Relaxed crystal structures

Rh3Sn2Si (P1), relaxed in r2SCAN:
{"group": "P1", "cell": {"a": 5.039, "b": 5.078, "c": 15.063, "alpha": 92.51, "beta": 91.18, "gamma": 91.46}, "sites": [["Rh", "1a", 0, 0, 0], ["Rh", "1a", 0.0001, -0.0026, 0.6598], ["Rh", "1a", 0.2416, 0.5387, 0.0698], ["Rh", "1a", 0.2872, 0.5178, 0.39], ["Rh", "1a", 0.2741, 0.5205, 0.7282], ["Rh", "1a", 0.4708, 0.7937, 0.905], ["Rh", "1a", 0.4825, 0.7896, 0.5673], ["Rh", "1a", 0.5151, 0.788, 0.2236], ["Rh", "1a", 0.7389, 0.2438, 0.4739], ["Rh", "1a", 0.7276, 0.254, 0.8141], ["Rh", "1a", 0.7514, 0.2432, 0.1472], ["Rh", "1a", 1.0135, 0.9798, 0.3146], ["Sn", "1a", 0.2823, 0.2969, 0.2166], ["Sn", "1a", 0.2619, 0.2989, 0.8877], ["Sn", "1a", 0.2767, 0.292, 0.5493], ["Sn", "1a", 0.763, 0.4772, -0.0027], ["Sn", "1a", 0.7794, 0.4702, 0.6591], ["Sn", "1a", 0.7928, 0.4656, 0.3209], ["Sn", "1a", 0.9576, 0.787, 0.4918], ["Sn", "1a", 0.9465, 0.7942, 0.8306], ["Si", "1a", 0.4644, 0.9592, 0.376], ["Si", "1a", 0.4478, 0.9681, 0.7175], ["Si", "1a", 0.4527, 0.9602, 0.057], ["Si", "1a", 0.9572, 0.8181, 0.1592]]}

Co3Sn2Si (P1), relaxed in r2SCAN:
{"group": "P1", "cell": {"a": 4.822, "b": 4.901, "c": 14.31, "alpha": 91.27, "beta": 91.09, "gamma": 91.16}, "sites": [["Co", "1a", 0, 0, 0], ["Co", "1a", -0.008, 0.0094, 0.6544], ["Co", "1a", 0.2453, 0.5472, 0.0599], ["Co", "1a", 0.2909, 0.5404, 0.3824], ["Co", "1a", 0.2714, 0.5447, 0.722], ["Co", "1a", 0.4587, 0.7998, 0.9012], ["Co", "1a", 0.4728, 0.8137, 0.5625], ["Co", "1a", 0.4986, 0.803, 0.2189], ["Co", "1a", 0.7364, 0.2587, 0.4714], ["Co", "1a", 0.7184, 0.2684, 0.8108], ["Co", "1a", 0.7657, 0.2262, 0.1471], ["Co", "1a", 1.0025, 0.9831, 0.3068], ["Sn", "1a", 0.2864, 0.3041, 0.2094], ["Sn", "1a", 0.2557, 0.3064, 0.8838], ["Sn", "1a", 0.2738, 0.3112, 0.5435], ["Sn", "1a", 0.7582, 0.4786, -0.0029], ["Sn", "1a", 0.7737, 0.4862, 0.6549], ["Sn", "1a", 0.7933, 0.4757, 0.315], ["Sn", "1a", 0.9543, 0.8044, 0.4843], ["Sn", "1a", 0.9371, 0.8079, 0.827], ["Si", "1a", 0.4655, 0.9789, 0.3728], ["Si", "1a", 0.4496, 0.986, 0.7142], ["Si", "1a", 0.4636, 0.9629, 0.0552], ["Si", "1a", 0.9752, 0.8161, 0.1548]]}

Rh3Ge2Si (P1), relaxed in r2SCAN:
{"group": "P1", "cell": {"a": 4.848, "b": 4.863, "c": 14.537, "alpha": 90.69, "beta": 90.33, "gamma": 90.35}, "sites": [["Rh", "1a", 0, 0, 0], ["Rh", "1a", 0.0007, -0.0007, 0.6627], ["Rh", "1a", 0.2334, 0.5116, 0.0843], ["Rh", "1a", 0.2476, 0.5009, 0.4114], ["Rh", "1a", 0.243, 0.505, 0.7478], ["Rh", "1a", 0.4926, 0.7467, 0.9174], ["Rh", "1a", 0.4961, 0.7444, 0.5814], ["Rh", "1a", 0.5039, 0.7493, 0.2448], ["Rh", "1a", 0.7313, 0.2296, 0.4899], ["Rh", "1a", 0.728, 0.231, 0.8259], ["Rh", "1a", 0.7347, 0.2338, 0.1599], ["Rh", "1a", 1.002, 0.9906, 0.3267], ["Ge", "1a", 0.2818, 0.2854, 0.233], ["Ge", "1a", 0.2795, 0.2826, 0.9002], ["Ge", "1a", 0.2834, 0.2805, 0.5646], ["Ge", "1a", 0.7768, 0.4586, 0.0114], ["Ge", "1a", 0.7792, 0.4556, 0.6768], ["Ge", "1a", 0.7825, 0.4534, 0.3406], ["Ge", "1a", 0.9543, 0.7829, 0.5076], ["Ge", "1a", 0.9515, 0.7862, 0.8439], ["Si", "1a", 0.4524, 0.9487, 0.396], ["Si", "1a", 0.4483, 0.9519, 0.7313], ["Si", "1a", 0.4505, 0.9491, 0.0684], ["Si", "1a", 0.9521, 0.7963, 0.1744]]}

Co3SnSi2 (P1), relaxed in r2SCAN:
{"group": "P1", "cell": {"a": 4.539, "b": 4.583, "c": 14.217, "alpha": 89.96, "beta": 90.16, "gamma": 91.23}, "sites": [["Co", "1a", 0, 0, 0], ["Co", "1a", 0.0396, -0.0308, 0.6651], ["Co", "1a", 0.2765, 0.4846, 0.0608], ["Co", "1a", 0.2934, 0.4918, 0.3594], ["Co", "1a", 0.3238, 0.4633, 0.7477], ["Co", "1a", 0.5071, 0.7628, 0.9144], ["Co", "1a", 0.514, 0.7788, 0.5743], ["Co", "1a", 0.5045, 0.7718, 0.2102], ["Co", "1a", 0.7762, 0.2624, 0.4457], ["Co", "1a", 0.7648, 0.2567, 0.8428], ["Co", "1a", 0.7841, 0.2708, 0.1492], ["Co", "1a", 0.007, 0.9861, 0.2968], ["Si", "1a", 0.3005, 0.2915, 0.2083], ["Si", "1a", 0.3092, 0.2842, 0.9041], ["Sn", "1a", 0.3176, 0.2787, 0.5385], ["Si", "1a", 0.7932, 0.4621, 0.0016], ["Sn", "1a", 0.825, 0.4516, 0.6677], ["Si", "1a", 0.8051, 0.4718, 0.3023], ["Sn", "1a", 0.9751, 0.7785, 0.4776], ["Sn", "1a", 0.9979, 0.7796, 0.8381], ["Si", "1a", 0.4851, 0.9838, 0.3534], ["Si", "1a", 0.4995, 0.9635, 0.7286], ["Si", "1a", 0.4819, 0.9714, 0.0579], ["Si", "1a", 0.9853, 0.7868, 0.151]]}
